Relaxed point defects in In2CdGeN4 (I-42m)

Each is one defect in a periodic cell, named by the atoms that it adds and removes. Nearby atoms may have rearranged, and its site needn't be the most stable one. Unless it was free, the lattice is the bulk crystal's, which may come from another functional.

Cd in place of one In atom (Cd9Ge8In15N32, charge -1), relaxed in r2SCAN:
64
Lattice="-9.9396 0 0 0 -9.9396 0 -4.9698 -4.9698 9.2716" pbc="T T T"
Cd -9.94 -9.916 0.005
Cd -9.938 -4.99 0.003
N -8.482 -8.583 1.047
N -1.458 -6.323 1.046
N -3.57 -8.533 1.092
N -6.37 -6.375 1.092
N -8.531 -3.564 1.09
N -3.565 -3.553 1.095
N -6.374 -1.416 1.094
N -1.407 -1.405 1.09
In -7.46 -9.938 2.31
In -2.483 -9.935 2.318
Cd -9.94 -7.453 2.312
In -4.97 -7.455 2.318
In -7.456 -4.976 2.319
In -2.479 -4.972 2.311
In -9.939 -2.486 2.311
In -4.969 -2.485 2.313
N -8.863 -11.023 3.538
N -3.904 -11.018 3.534
N -6.049 -8.864 3.539
N -3.892 -6.045 3.539
N -11.016 -3.886 3.539
N -6.036 -3.89 3.533
N -11.068 -8.913 3.58
N -8.813 -5.995 3.581
Ge -9.959 -9.951 4.635
Ge -4.97 -9.94 4.638
Cd -12.402 -7.453 4.615
Cd -7.477 -7.455 4.615
Ge -9.918 -4.958 4.638
Ge -4.967 -4.97 4.638
Cd -7.45 -2.485 4.626
Cd -2.489 -2.483 4.626
N -11.026 -11.035 5.745
N -6.047 -11.018 5.74
N -8.868 -8.876 5.735
N -3.896 -8.861 5.736
N -11.011 -6.034 5.735
N -6.044 -6.047 5.735
N -8.853 -3.872 5.746
N -3.893 -3.889 5.739
In -9.94 -12.424 6.95
In -12.425 -9.943 6.947
In -9.939 -7.455 6.938
In -4.97 -7.454 6.95
In -7.453 -4.968 6.947
In -4.97 -12.425 6.964
In -7.457 -9.94 6.955
In -12.422 -4.971 6.953
N -11.33 -13.509 8.154
N -6.393 -13.494 8.166
N -13.487 -11.355 8.166
N -8.55 -11.341 8.156
N -11.346 -8.531 8.161
N -6.378 -8.527 8.164
N -13.502 -6.382 8.165
N -8.532 -6.379 8.163
Ge -12.411 -12.445 9.267
Ge -7.465 -12.405 9.268
Cd -9.938 -9.935 9.265
Ge -12.423 -7.458 9.265
Ge -7.453 -7.453 9.266
Cd -9.94 -4.974 9.265

Ge in place of one N atom (Cd8Ge9In16N31, charge +1, atomic moments summing to 1.4 μB), loosely relaxed in r2SCAN:
64
Lattice="-9.9396 0 0 0 -9.9396 0 -4.9698 -4.9698 9.2716" pbc="T T T"
Cd -4.984 -9.921 0.005
Ge -2.486 -7.446 0.004
Ge -7.437 -2.493 0.009
Ge -2.512 -2.514 0.005
Ge -8.656 -8.69 1.039
N -3.551 -8.528 1.102
N -6.33 -6.313 1.057
N -1.442 -6.325 1.095
N -3.581 -3.583 1.086
N -8.532 -3.549 1.105
N -6.324 -1.451 1.104
N -1.461 -1.469 1.15
In -2.495 -9.945 2.326
In -4.977 -7.455 2.297
In -7.451 -4.961 2.306
In -2.525 -4.934 2.334
In -9.937 -2.493 2.343
In -4.934 -2.525 2.337
In -7.336 -10.191 2.554
In -10.175 -7.297 2.551
N -3.884 -11.033 3.543
N -3.915 -6.044 3.529
N -11.032 -3.893 3.546
N -6.045 -3.909 3.542
N -11.073 -8.892 3.616
N -6.009 -8.865 3.558
N -8.853 -6.002 3.571
N -8.872 -11.13 3.671
Ge -4.93 -9.946 4.647
Cd -7.449 -7.46 4.607
Ge -4.971 -4.975 4.65
Cd -12.418 -12.418 4.659
Ge -9.925 -9.953 4.669
Cd -2.528 -7.394 4.661
Ge -9.951 -4.932 4.662
Cd -7.393 -2.552 4.709
N -11.017 -11.009 5.744
N -6.026 -11.006 5.738
N -8.849 -8.849 5.734
N -3.882 -8.824 5.7
N -6.054 -6.052 5.741
N -11.015 -6.036 5.736
N -8.857 -3.897 5.749
N -3.892 -3.894 5.743
In -9.874 -12.381 6.907
In -7.431 -9.926 6.941
In -12.379 -9.839 6.878
In -4.983 -7.488 6.92
In -9.92 -7.431 6.946
In -7.481 -4.988 6.934
In -4.941 -12.408 6.955
In -12.415 -4.949 6.957
N -13.475 -11.211 8.048
N -11.278 -13.458 8.093
N -6.393 -13.479 8.139
N -13.474 -6.412 8.132
N -8.501 -11.332 8.159
N -11.324 -8.5 8.161
N -6.375 -8.525 8.177
N -8.531 -6.368 8.191
Cd -5.221 -5.239 9.038
Ge -12.309 -12.233 9.071
Cd -9.904 -9.906 9.213
Cd -14.896 -9.931 9.267

Ge in place of one N atom (Cd8Ge9In16N31, charge +3), loosely relaxed in r2SCAN:
64
Lattice="-9.9396 0 0 0 -9.9396 0 -4.9698 -4.9698 9.2716" pbc="T T T"
Cd -9.826 -9.788 0.021
N -1.508 -6.289 0.989
N -8.571 -3.49 1.023
N -1.351 -1.347 1.028
N -3.532 -8.562 1.053
N -3.529 -3.508 1.089
N -6.341 -1.394 1.111
N -6.706 -6.696 1.319
In -10.342 -7.493 2.236
In -7.438 -4.767 2.215
In -2.51 -10.006 2.282
In -4.836 -7.477 2.289
In -2.5 -4.909 2.316
In -9.973 -2.47 2.285
In -4.915 -2.476 2.329
In -7.336 -10.189 2.545
Ge -7.832 -7.614 2.593
N -8.857 -6.061 3.315
N -11.081 -8.913 3.55
N -3.883 -6.036 3.503
N -10.976 -3.919 3.507
N -6.03 -3.889 3.507
N -8.895 -11.082 3.585
N -3.885 -11.011 3.559
N -5.965 -8.821 3.574
Ge -9.938 -9.941 4.64
Ge -9.918 -5.011 4.591
Ge -4.957 -4.973 4.611
Cd -12.393 -2.486 4.622
Ge -4.901 -9.928 4.696
Cd -2.525 -7.46 4.65
Cd -7.443 -2.548 4.682
Cd -7.293 -7.56 5.134
N -11.02 -11.01 5.715
N -6.06 -11.006 5.703
N -10.99 -6.096 5.666
N -8.847 -3.961 5.705
N -3.878 -3.883 5.676
N -8.879 -8.892 5.78
N -3.865 -8.838 5.792
N -5.977 -6.007 5.798
In -9.959 -12.451 6.873
In -4.967 -12.424 6.881
In -12.375 -9.925 6.95
In -12.4 -4.978 6.851
In -7.445 -9.996 6.985
In -9.949 -7.441 6.967
In -4.894 -7.425 7.041
In -7.433 -4.953 6.99
N -11.354 -13.52 8.109
N -6.359 -13.459 8.148
N -13.524 -11.304 8.097
N -6.388 -8.515 8.13
N -8.62 -11.366 8.154
N -11.337 -8.526 8.219
N -8.535 -6.362 8.157
N -13.455 -6.282 8.189
Ge -12.617 -12.569 9.095
Ge -7.496 -12.427 9.202
Cd -9.85 -9.851 9.193
Cd -4.968 -9.922 9.218
Ge -7.426 -7.417 9.235
Cd -9.955 -4.956 9.231
Ge -12.41 -7.395 9.262

Ge in place of one N atom (Cd8Ge9In16N31, charge +5), loosely relaxed in r2SCAN:
64
Lattice="-9.9396 0 0 0 -9.9396 0 -4.9698 -4.9698 9.2716" pbc="T T T"
N -1.442 -6.316 1.038
N -6.314 -1.446 1.038
N -3.506 -8.566 1.059
N -3.557 -3.556 1.089
N -8.567 -3.504 1.066
N -1.423 -1.421 1.117
N -6.606 -6.609 1.312
In -2.507 -9.987 2.322
In -4.751 -7.455 2.299
In -2.494 -4.92 2.318
In -7.455 -4.752 2.309
In -9.989 -2.505 2.327
In -4.918 -2.495 2.321
In -7.422 -10.315 2.401
In -10.301 -7.426 2.398
Ge -7.693 -7.702 2.461
N -6.186 -8.73 3.404
N -8.73 -6.189 3.416
N -3.977 -10.948 3.527
N -3.876 -6.017 3.53
N -10.952 -3.976 3.528
N -6.02 -3.867 3.541
N -8.909 -11.089 3.595
N -11.084 -8.912 3.586
Ge -5.021 -9.896 4.644
Ge -9.901 -5.023 4.646
Ge -4.959 -4.96 4.634
Cd -2.484 -2.48 4.59
Ge -9.942 -9.945 4.657
Cd -2.518 -7.423 4.666
Cd -7.428 -2.521 4.688
Cd -7.44 -7.432 5.137
N -11.042 -11.036 5.708
N -6.083 -10.976 5.719
N -3.952 -8.794 5.696
N -10.983 -6.092 5.713
N -8.814 -3.959 5.71
N -3.864 -3.866 5.69
N -8.895 -8.895 5.793
N -5.993 -5.991 5.803
In -9.887 -12.433 6.829
In -12.438 -9.872 6.82
In -4.964 -12.416 6.871
In -12.415 -4.974 6.868
In -7.455 -9.962 7.003
In -9.964 -7.458 7.003
In -4.942 -7.435 7.008
In -7.434 -4.943 7.011
N -11.301 -13.529 8.127
N -13.515 -11.292 8.119
N -6.308 -13.46 8.184
N -8.585 -11.38 8.173
N -11.386 -8.583 8.173
N -6.377 -8.522 8.163
N -8.522 -6.381 8.161
N -13.462 -6.306 8.188
Ge -12.226 -12.226 8.934
Ge -7.451 -12.423 9.24
Cd -9.859 -9.854 9.173
Ge -12.423 -7.453 9.243
Cd -5.074 -5.072 9.17
Cd -4.971 -9.902 9.261
Ge -7.452 -7.455 9.258
Cd -9.902 -4.977 9.259

Ge in place of one N atom (Cd8Ge9In16N31, charge -1), loosely relaxed in r2SCAN:
64
Lattice="-9.9396 0 0 0 -9.9396 0 -4.9698 -4.9698 9.2716" pbc="T T T"
Cd -4.987 -9.928 0.006
Cd -9.926 -4.998 0.009
Ge -2.514 -2.515 0.006
Ge -8.72 -8.693 1.003
N -3.559 -8.53 1.105
N -6.287 -6.291 1.066
N -1.488 -6.307 1.102
N -8.528 -3.562 1.102
N -3.584 -3.576 1.092
N -6.317 -1.479 1.093
N -1.468 -1.471 1.139
In -2.467 -9.927 2.33
In -4.976 -7.455 2.317
In -7.455 -4.983 2.314
In -2.531 -4.935 2.339
In -9.926 -2.475 2.33
In -4.941 -2.522 2.335
In -7.352 -10.098 2.456
In -10.111 -7.336 2.483
N -3.875 -11.037 3.535
N -11.04 -3.873 3.538
N -6.042 -3.91 3.55
N -8.86 -11.099 3.644
N -5.99 -8.875 3.58
N -8.873 -5.976 3.593
N -3.913 -6.038 3.554
N -11.111 -8.86 3.661
Ge -9.938 -9.939 4.646
Cd -7.47 -7.468 4.567
Cd -12.424 -12.421 4.669
Ge -4.917 -9.958 4.654
Cd -2.524 -7.384 4.699
Ge -4.974 -4.972 4.668
Ge -9.958 -4.912 4.661
Cd -7.389 -2.516 4.686
N -11.008 -11.013 5.732
N -8.849 -8.852 5.73
N -3.88 -8.85 5.721
N -6.066 -6.062 5.737
N -8.847 -3.87 5.721
N -6.005 -11.021 5.754
N -11.02 -6 5.759
N -3.895 -3.894 5.766
In -9.863 -12.374 6.896
In -12.375 -9.867 6.895
In -7.429 -9.933 6.933
In -4.995 -7.504 6.915
In -9.928 -7.43 6.931
In -7.499 -4.985 6.918
In -4.94 -12.424 7.016
In -12.425 -4.938 7.019
N -6.465 -13.473 8.094
N -11.233 -13.443 8.083
N -13.441 -11.241 8.084
N -13.467 -6.482 8.08
N -8.511 -11.312 8.155
N -11.304 -8.517 8.153
N -6.379 -8.54 8.185
N -8.533 -6.379 8.18
Cd -5.185 -5.21 9.051
Ge -12.29 -12.302 9.15
Cd -9.898 -9.902 9.216
Ge -7.47 -12.409 9.267
Ge -12.404 -7.48 9.26

Ge in place of one N atom (Cd8Ge9In16N31, charge +2, atomic moments summing to 2.1 μB), loosely relaxed in r2SCAN:
64
Lattice="-9.9396 0 0 0 -9.9396 0 -4.9698 -4.9698 9.2716" pbc="T T T"
Cd -4.958 -9.935 0.007
Ge -2.492 -7.446 0.006
Cd -9.932 -4.958 0.003
Ge -7.444 -2.494 0.008
Ge -8.695 -8.691 1.029
N -3.551 -8.53 1.105
N -6.327 -6.329 1.085
N -1.446 -6.322 1.092
N -8.532 -3.551 1.105
N -3.579 -3.576 1.089
N -1.462 -1.462 1.14
N -6.324 -1.445 1.097
In -2.497 -9.949 2.324
In -4.954 -7.461 2.318
In -7.456 -4.954 2.317
In -2.525 -4.93 2.335
In -9.946 -2.496 2.326
In -4.93 -2.525 2.341
In -7.282 -10.192 2.561
In -10.19 -7.282 2.558
N -3.887 -11.03 3.544
N -3.909 -6.04 3.538
N -11.03 -3.887 3.541
N -6.046 -3.905 3.543
N -8.882 -11.08 3.618
N -11.081 -8.884 3.612
N -6.004 -8.857 3.575
N -8.854 -6.004 3.572
Cd -7.454 -7.455 4.617
Cd -12.42 -12.421 4.652
Ge -4.927 -9.952 4.657
Ge -9.934 -9.934 4.67
Cd -2.532 -7.398 4.673
Ge -4.972 -4.971 4.653
Ge -9.954 -4.93 4.655
Cd -7.401 -2.535 4.691
N -11.017 -11.013 5.742
N -6.033 -11.008 5.741
N -8.852 -8.849 5.736
N -3.877 -8.839 5.721
N -6.052 -6.05 5.742
N -11.011 -6.034 5.735
N -8.853 -3.883 5.729
N -3.89 -3.89 5.742
In -9.864 -12.381 6.897
In -4.954 -12.42 6.947
In -12.381 -9.854 6.892
In -7.437 -9.927 6.947
In -4.987 -7.488 6.92
In -9.926 -7.436 6.947
In -12.42 -4.959 6.943
In -7.488 -4.988 6.922
N -11.264 -13.484 8.095
N -6.407 -13.476 8.134
N -13.473 -11.26 8.093
N -13.477 -6.409 8.134
N -8.516 -11.332 8.167
N -11.331 -8.512 8.17
N -6.374 -8.53 8.177
N -8.53 -6.373 8.179
Cd -5.241 -5.242 9.009
Ge -12.226 -12.228 9.057
Cd -9.897 -9.897 9.219
Ge -7.482 -7.484 9.269

Ge in place of one N atom (Cd8Ge9In16N31, charge +4, atomic moments summing to 0.7 μB), loosely relaxed in r2SCAN:
64
Lattice="-9.9396 0 0 0 -9.9396 0 -4.9698 -4.9698 9.2716" pbc="T T T"
N -1.467 -6.302 1.02
N -8.564 -3.503 1.049
N -3.511 -8.564 1.053
N -3.545 -3.536 1.088
N -6.321 -1.428 1.066
N -1.387 -1.389 1.076
N -6.644 -6.649 1.31
In -2.506 -9.995 2.304
In -4.783 -7.46 2.285
In -10.316 -7.438 2.346
In -2.496 -4.913 2.318
In -7.443 -4.768 2.268
In -9.981 -2.495 2.307
In -4.914 -2.487 2.326
In -7.383 -10.269 2.457
Ge -7.741 -7.678 2.511
N -8.78 -6.133 3.395
N -3.936 -10.972 3.542
N -6.086 -8.772 3.476
N -3.879 -6.025 3.518
N -10.962 -3.952 3.522
N -6.025 -3.876 3.527
N -8.903 -11.086 3.587
N -11.08 -8.911 3.569
Ge -9.938 -9.942 4.649
Ge -9.907 -5.015 4.629
Ge -4.958 -4.965 4.624
Cd -2.471 -2.478 4.606
Ge -4.976 -9.9 4.659
Cd -2.523 -7.439 4.664
Cd -7.438 -2.533 4.689
Cd -7.399 -7.459 5.118
N -11.028 -11.022 5.71
N -6.076 -10.986 5.704
N -3.915 -8.813 5.736
N -10.988 -6.093 5.694
N -8.83 -3.955 5.716
N -3.87 -3.875 5.684
N -8.887 -8.889 5.784
N -5.988 -5.996 5.801
In -9.926 -12.436 6.861
In -4.962 -12.41 6.87
In -12.411 -9.9 6.879
In -12.408 -4.975 6.865
In -7.449 -9.97 6.988
In -9.958 -7.448 6.988
In -4.926 -7.433 7.02
In -7.433 -4.944 7.006
N -11.32 -13.526 8.112
N -13.518 -11.293 8.098
N -6.325 -13.455 8.165
N -8.593 -11.37 8.165
N -11.362 -8.56 8.191
N -6.381 -8.521 8.152
N -8.526 -6.372 8.16
N -13.46 -6.302 8.186
Ge -12.46 -12.439 9.039
Ge -7.464 -12.421 9.223
Cd -9.86 -9.859 9.181
Cd -4.964 -9.915 9.238
Ge -12.415 -7.432 9.248
Ge -7.438 -7.439 9.248
Cd -9.926 -4.964 9.243
Cd -4.977 -4.958 9.221

Ge in place of one Cd atom (Cd7Ge9In16N32, charge +2), loosely relaxed in r2SCAN:
64
Lattice="-9.9396 0 0 0 -9.9396 0 -4.9698 -4.9698 9.2716" pbc="T T T"
Ge -2.427 -7.507 0.057
Ge -7.502 -2.433 0.058
N -8.729 -8.73 0.963
N -1.203 -1.203 0.961
N -3.542 -8.564 1.107
N -6.453 -6.456 1.088
N -1.37 -6.393 1.106
N -8.561 -3.544 1.108
N -3.48 -3.482 1.087
N -6.39 -1.373 1.108
In -4.975 -7.472 2.299
In -7.468 -4.979 2.3
In -2.464 -4.96 2.298
In -4.957 -2.467 2.299
In -7.469 -9.955 2.352
In -2.463 -9.922 2.353
In -9.953 -7.473 2.353
In -9.919 -2.465 2.352
N -3.875 -11.011 3.532
N -6.058 -8.867 3.531
N -8.864 -6.06 3.532
N -3.892 -6.043 3.481
N -11.008 -3.878 3.53
N -6.043 -3.892 3.483
N -8.868 -11.007 3.577
N -11.008 -8.868 3.579
Cd -12.409 -12.412 4.644
Ge -4.965 -9.939 4.639
Cd -7.463 -7.466 4.646
Cd -2.495 -7.439 4.615
Ge -9.935 -4.969 4.639
Ge -4.966 -4.969 4.582
Cd -7.44 -2.494 4.614
Ge -9.936 -9.938 4.692
N -6.042 -11.029 5.742
N -3.891 -8.842 5.741
N -11.032 -6.043 5.741
N -6.04 -6.039 5.692
N -8.845 -3.892 5.742
N -3.896 -3.895 5.692
N -11.016 -11.015 5.787
N -8.859 -8.859 5.788
In -4.951 -12.444 6.92
In -4.983 -7.433 6.919
In -12.441 -4.952 6.919
In -7.431 -4.983 6.919
In -9.93 -12.44 6.974
In -12.438 -9.93 6.971
In -7.434 -9.944 6.974
In -9.944 -7.435 6.972
N -11.364 -13.533 8.165
N -13.532 -11.363 8.164
N -8.451 -11.423 8.185
N -11.423 -8.451 8.182
N -6.342 -8.509 8.165
N -8.51 -6.342 8.164
N -6.177 -13.698 8.314
N -13.693 -6.182 8.308
Ge -12.476 -12.478 9.217
Ge -7.396 -7.397 9.218
Cd -9.937 -9.938 9.27
Cd -4.966 -9.936 9.267
Ge -14.902 -4.968 9.266
Cd -9.937 -4.968 9.267

Ge in place of one In atom (Cd8Ge9In15N32, charge +1), relaxed in r2SCAN:
64
Lattice="-9.9396 0 0 0 -9.9396 0 -4.9698 -4.9698 9.2716" pbc="T T T"
Cd -9.942 -9.933 0.013
Ge -2.436 -7.503 0.018
Ge -7.5 -7.405 0.016
Cd -9.939 -4.978 0.016
Ge -7.461 -2.482 0.015
Ge -2.475 -2.488 0.016
N -3.555 -8.536 1.097
N -6.385 -6.371 1.098
N -8.538 -3.565 1.115
N -3.546 -3.585 1.109
N -6.394 -1.382 1.108
N -1.401 -1.403 1.115
N -8.665 -8.39 1.221
N -1.272 -6.525 1.227
In -7.479 -9.914 2.32
In -2.458 -9.915 2.311
Ge -9.935 -7.458 2.316
In -4.969 -7.454 2.302
In -7.48 -4.994 2.311
In -2.459 -4.998 2.316
In -9.939 -2.484 2.326
In -4.969 -2.484 2.315
N -10.873 -8.731 3.408
N -9.006 -6.178 3.406
N -8.859 -11.008 3.531
N -3.87 -10.998 3.521
N -6.049 -8.857 3.515
N -3.891 -6.051 3.513
N -11.021 -3.902 3.529
N -6.07 -3.908 3.522
Ge -9.891 -9.894 4.615
Ge -4.965 -9.931 4.616
Cd -7.46 -7.454 4.606
Cd -2.478 -7.451 4.606
Ge -9.988 -5.018 4.612
Ge -4.971 -4.979 4.615
Cd -7.462 -2.489 4.624
Cd -2.478 -2.479 4.621
N -11.001 -10.972 5.699
N -6.046 -11.011 5.712
N -8.842 -8.837 5.744
N -3.878 -8.846 5.708
N -11.037 -6.069 5.745
N -6.06 -6.06 5.709
N -8.88 -3.94 5.697
N -3.893 -3.897 5.712
In -9.938 -12.425 6.95
In -4.971 -12.426 6.921
In -12.422 -9.925 6.946
In -7.456 -4.985 6.946
In -7.439 -9.94 6.953
In -9.94 -7.455 6.977
In -4.97 -7.455 6.951
In -12.439 -4.969 6.954
N -11.395 -13.483 8.202
N -6.357 -13.52 8.155
N -8.484 -11.364 8.203
N -13.526 -11.329 8.154
N -11.354 -8.529 8.187
N -6.365 -8.545 8.193
N -13.515 -6.365 8.193
N -8.527 -6.38 8.188
Cd -9.944 -14.902 9.267
Cd -9.934 -9.945 9.267

In in place of one N atom (Cd8Ge8In17N31, charge +2), loosely relaxed in r2SCAN:
64
Lattice="-9.9396 0 0 0 -9.9396 0 -4.9698 -4.9698 9.2716" pbc="T T T"
Cd -4.903 -9.935 0.035
Cd -0.032 -4.9 0.01
Ge -2.534 -2.535 0.018
Ge -7.413 -2.492 0.06
In -8.063 -9.527 0.502
N -3.543 -8.509 1.098
N -1.382 -6.387 1.062
N -6.373 -6.29 1.079
N -3.581 -3.599 1.114
N -8.539 -3.526 1.114
N -1.501 -1.491 1.203
N -6.345 -1.377 1.163
In -9.904 -7.458 2.252
In -4.988 -7.439 2.286
In -2.482 -4.994 2.305
In -7.45 -4.911 2.333
In -2.505 -9.909 2.37
In -9.932 -2.482 2.365
In -4.904 -2.487 2.365
In -7.331 -10.202 2.879
N -10.928 -8.883 3.491
N -8.841 -6.062 3.49
N -3.909 -6.044 3.509
N -11.035 -3.916 3.518
N -3.877 -10.978 3.588
N -5.981 -8.8 3.616
N -6.041 -3.869 3.555
N -8.906 -11.203 3.788
Cd -2.453 -7.441 4.531
Cd -12.391 -12.403 4.621
Ge -9.962 -5.001 4.583
Ge -4.959 -4.966 4.62
Ge -9.941 -9.951 4.7
Ge -4.896 -9.875 4.706
Cd -7.449 -7.42 4.657
Cd -7.413 -2.618 4.8
N -6.038 -10.966 5.72
N -8.85 -8.842 5.741
N -3.85 -8.725 5.734
N -11.009 -6.091 5.684
N -3.89 -3.863 5.702
N -11.057 -10.988 5.78
N -6.036 -6.012 5.751
N -8.961 -3.941 5.754
In -12.39 -4.954 6.788
In -9.96 -12.409 6.949
In -4.945 -12.385 6.911
In -12.393 -9.791 6.9
In -9.921 -7.433 6.949
In -7.535 -4.996 6.878
In -7.443 -9.919 6.952
In -4.962 -7.403 6.968
N -13.558 -11.139 8.037
N -6.452 -13.423 8.054
N -11.458 -13.483 8.236
N -8.559 -11.323 8.153
N -11.332 -8.461 8.184
N -6.38 -8.489 8.166
N -8.528 -6.371 8.195
N -13.446 -6.234 8.268
Cd -5.583 -5.148 9.066
Ge -7.48 -12.385 9.249
Ge -12.466 -12.089 9.15
Cd -9.923 -9.888 9.234

In in place of one N atom (Cd8Ge8In17N31, charge +4), loosely relaxed in r2SCAN:
64
Lattice="-9.9396 0 0 0 -9.9396 0 -4.9698 -4.9698 9.2716" pbc="T T T"
Cd -4.846 -9.945 0.02
Cd -0.044 -4.917 0.018
Ge -7.462 -2.495 0.044
Ge -2.521 -2.516 0.013
In -7.892 -9.551 0.484
N -3.545 -8.508 1.092
N -1.385 -6.392 1.074
N -6.37 -6.314 1.099
N -3.584 -3.559 1.127
N -8.554 -3.537 1.104
N -1.483 -1.459 1.17
N -6.473 -1.27 1.171
In -2.505 -9.917 2.349
In -9.981 -7.469 2.337
In -4.959 -7.445 2.293
In -2.488 -4.983 2.312
In -7.473 -4.919 2.326
In -9.965 -2.499 2.336
In -4.916 -2.468 2.369
In -7.228 -10.293 3.09
N -10.993 -8.889 3.532
N -8.853 -6.068 3.483
N -3.916 -6.038 3.505
N -11.04 -3.909 3.525
N -6.057 -3.863 3.521
N -3.888 -10.965 3.577
N -5.971 -8.77 3.63
N -8.95 -11.161 3.719
Cd -2.485 -7.433 4.548
Cd -12.401 -12.398 4.608
Ge -9.973 -5.007 4.581
Ge -4.974 -4.959 4.603
Ge -9.973 -9.941 4.707
Ge -4.873 -9.86 4.719
Cd -7.466 -7.402 4.663
Cd -7.454 -2.668 4.785
N -6.067 -10.964 5.674
N -8.859 -8.851 5.731
N -11.016 -6.096 5.683
N -6.042 -6.008 5.736
N -3.903 -3.853 5.678
N -11.073 -10.997 5.796
N -3.852 -8.735 5.783
N -8.948 -3.965 5.754
In -12.426 -4.975 6.747
In -9.907 -12.407 6.901
In -4.976 -12.4 6.876
In -12.4 -9.797 6.931
In -9.932 -7.44 6.94
In -7.514 -5.006 6.904
In -7.451 -9.912 6.951
In -4.99 -7.389 6.976
N -6.449 -13.422 8.057
N -13.556 -11.233 8.098
N -11.42 -13.528 8.198
N -8.564 -11.32 8.16
N -11.337 -8.46 8.215
N -6.381 -8.499 8.172
N -8.537 -6.387 8.181
N -13.465 -6.221 8.262
Ge -12.236 -12.047 9.009
Cd -5.479 -5.083 9.097
Ge -7.475 -12.388 9.248
Cd -9.893 -9.867 9.247

In in place of one N atom (Cd8Ge8In17N31, charge +3, atomic moments summing to 0.7 μB), loosely relaxed in r2SCAN:
64
Lattice="-9.9396 0 0 0 -9.9396 0 -4.9698 -4.9698 9.2716" pbc="T T T"
Cd -4.859 -9.942 0.023
Cd -0.044 -4.91 0.019
Ge -7.446 -2.498 0.046
Ge -2.523 -2.518 0.014
In -7.936 -9.544 0.482
N -3.544 -8.508 1.097
N -1.387 -6.388 1.069
N -6.369 -6.309 1.092
N -3.583 -3.566 1.123
N -8.549 -3.534 1.109
N -1.484 -1.464 1.177
N -6.432 -1.301 1.157
In -9.951 -7.473 2.293
In -4.968 -7.444 2.298
In -2.489 -4.985 2.309
In -7.467 -4.92 2.328
In -9.955 -2.494 2.347
In -2.504 -9.915 2.358
In -4.921 -2.465 2.361
In -7.28 -10.237 3.012
N -10.969 -8.885 3.518
N -8.854 -6.07 3.48
N -3.911 -6.04 3.51
N -11.041 -3.912 3.523
N -6.052 -3.866 3.528
N -3.886 -10.97 3.581
N -5.97 -8.775 3.64
N -8.942 -11.181 3.75
Cd -2.473 -7.438 4.546
Cd -12.402 -12.401 4.613
Ge -9.969 -5.007 4.579
Ge -4.971 -4.96 4.606
Ge -9.967 -9.945 4.707
Ge -4.882 -9.871 4.72
Cd -7.464 -7.405 4.665
Cd -7.435 -2.639 4.783
N -6.052 -10.969 5.702
N -8.858 -8.85 5.737
N -11.013 -6.093 5.686
N -6.04 -6.008 5.74
N -8.946 -3.957 5.744
N -3.901 -3.857 5.687
N -11.07 -10.997 5.794
N -3.851 -8.734 5.769
In -12.418 -4.968 6.761
In -9.919 -12.411 6.91
In -4.966 -12.401 6.895
In -12.403 -9.801 6.925
In -9.93 -7.439 6.945
In -7.519 -4.997 6.894
In -7.448 -9.916 6.953
In -4.982 -7.394 6.97
N -6.453 -13.423 8.06
N -13.564 -11.203 8.085
N -11.426 -13.512 8.204
N -8.565 -11.321 8.157
N -11.334 -8.467 8.205
N -6.381 -8.494 8.17
N -8.531 -6.381 8.182
N -13.459 -6.231 8.261
Ge -12.312 -12.07 9.056
Cd -5.496 -5.098 9.088
Ge -7.479 -12.386 9.249
Cd -9.899 -9.874 9.246

In in place of one Cd atom (Cd7Ge8In17N32, charge +1), relaxed in r2SCAN:
64
Lattice="-9.9396 0 0 0 -9.9396 0 -4.9698 -4.9698 9.2716" pbc="T T T"
Ge -2.467 -7.467 0.021
Ge -7.464 -2.47 0.022
N -8.586 -8.588 1.058
N -3.554 -8.542 1.102
N -6.398 -6.4 1.092
N -1.392 -6.38 1.103
N -8.541 -3.555 1.104
N -3.536 -3.537 1.091
N -6.379 -1.393 1.103
N -1.347 -1.348 1.057
In -7.444 -9.942 2.341
In -2.488 -9.935 2.34
In -4.968 -7.455 2.31
In -9.94 -7.446 2.341
In -7.453 -4.971 2.311
In -2.48 -4.966 2.31
In -9.933 -2.491 2.341
In -4.964 -2.483 2.31
N -8.865 -11.009 3.541
N -3.89 -11.019 3.537
N -11.009 -8.866 3.541
N -6.043 -8.858 3.538
N -8.855 -6.045 3.538
N -3.891 -6.044 3.522
N -11.017 -3.892 3.538
N -6.043 -3.892 3.523
Cd -12.42 -12.422 4.64
Ge -4.964 -9.939 4.638
Cd -7.453 -7.455 4.641
Cd -2.483 -7.45 4.621
Ge -9.934 -4.969 4.638
Ge -4.965 -4.969 4.623
Cd -7.449 -2.484 4.62
Ge -9.936 -9.938 4.652
N -11.015 -11.015 5.748
N -6.049 -11.015 5.734
N -8.859 -8.859 5.749
N -3.883 -8.858 5.734
N -11.016 -6.05 5.734
N -6.041 -6.041 5.73
N -8.858 -3.884 5.734
N -3.893 -3.894 5.73
In -4.963 -12.417 6.931
In -4.97 -7.46 6.931
In -12.415 -4.965 6.931
In -7.458 -4.971 6.931
In -9.935 -12.424 6.96
In -12.422 -9.937 6.96
In -7.45 -9.94 6.961
In -9.939 -7.452 6.961
N -6.319 -13.555 8.215
N -11.352 -13.511 8.168
N -13.51 -11.352 8.169
N -8.506 -11.369 8.18
N -11.369 -8.506 8.179
N -6.364 -8.523 8.168
N -8.523 -6.364 8.168
N -13.555 -6.32 8.215
Ge -12.435 -12.438 9.252
Cd -9.937 -9.938 9.267
Cd -4.966 -9.937 9.267
Ge -7.437 -7.439 9.252
In -14.906 -4.968 9.269
Cd -9.937 -4.967 9.267
